Relaxed structures from a DFT study of gaseous ZnEt(OH); name: ethyl(hydroxo)zinc

They can include metastable forms and fragments. An ion may have rearranged or come apart. Learned potentials proposed many of the starting structures.

The neutral form of ZnEt(OH) (2 C, 6 H, 1 O and 1 Zn atoms, singlet), relaxed in ωB97X-D3(BJ):
10
pbc="F F F"
Zn 0.508 -0.718 1.134
C -0.784 0.581 -1.146
C 0.586 0.259 -0.531
H -1.355 -0.327 -1.363
H -1.396 1.192 -0.476
H -0.682 1.133 -2.086
H 1.145 1.184 -0.358
H 1.186 -0.324 -1.237
O 0.43 -1.716 2.61
H 0.362 -1.265 3.453

The cation of ZnEt(OH) (2 C, 6 H, 1 O and 1 Zn atoms, charge +1, doublet), relaxed in ωB97X-D3(BJ):
10
pbc="F F F"
Zn 0.414 -0.543 1.184
C -0.758 0.428 -1.121
C 0.644 0.5 -0.653
H -1.111 -0.582 -1.342
H -1.47 0.982 -0.505
H -0.753 0.953 -2.103
H 1.024 1.444 -0.257
H 1.391 -0.153 -1.111
O -0.032 -1.43 2.625
H 0.652 -1.601 3.283

The anion of ZnEt(OH) (2 C, 6 H, 1 O and 1 Zn atoms, charge -1, doublet), relaxed in ωB97X-D3(BJ):
10
pbc="F F F"
Zn 0.943 -0.51 1.243
C -0.718 0.432 -1.048
C 0.734 0.387 -0.553
H -1.137 -0.575 -1.145
H -1.363 0.967 -0.342
H -0.83 0.925 -2.026
H 1.143 1.402 -0.477
H 1.368 -0.14 -1.276
O -0.3 -1.275 2.425
H 0.159 -1.611 3.199
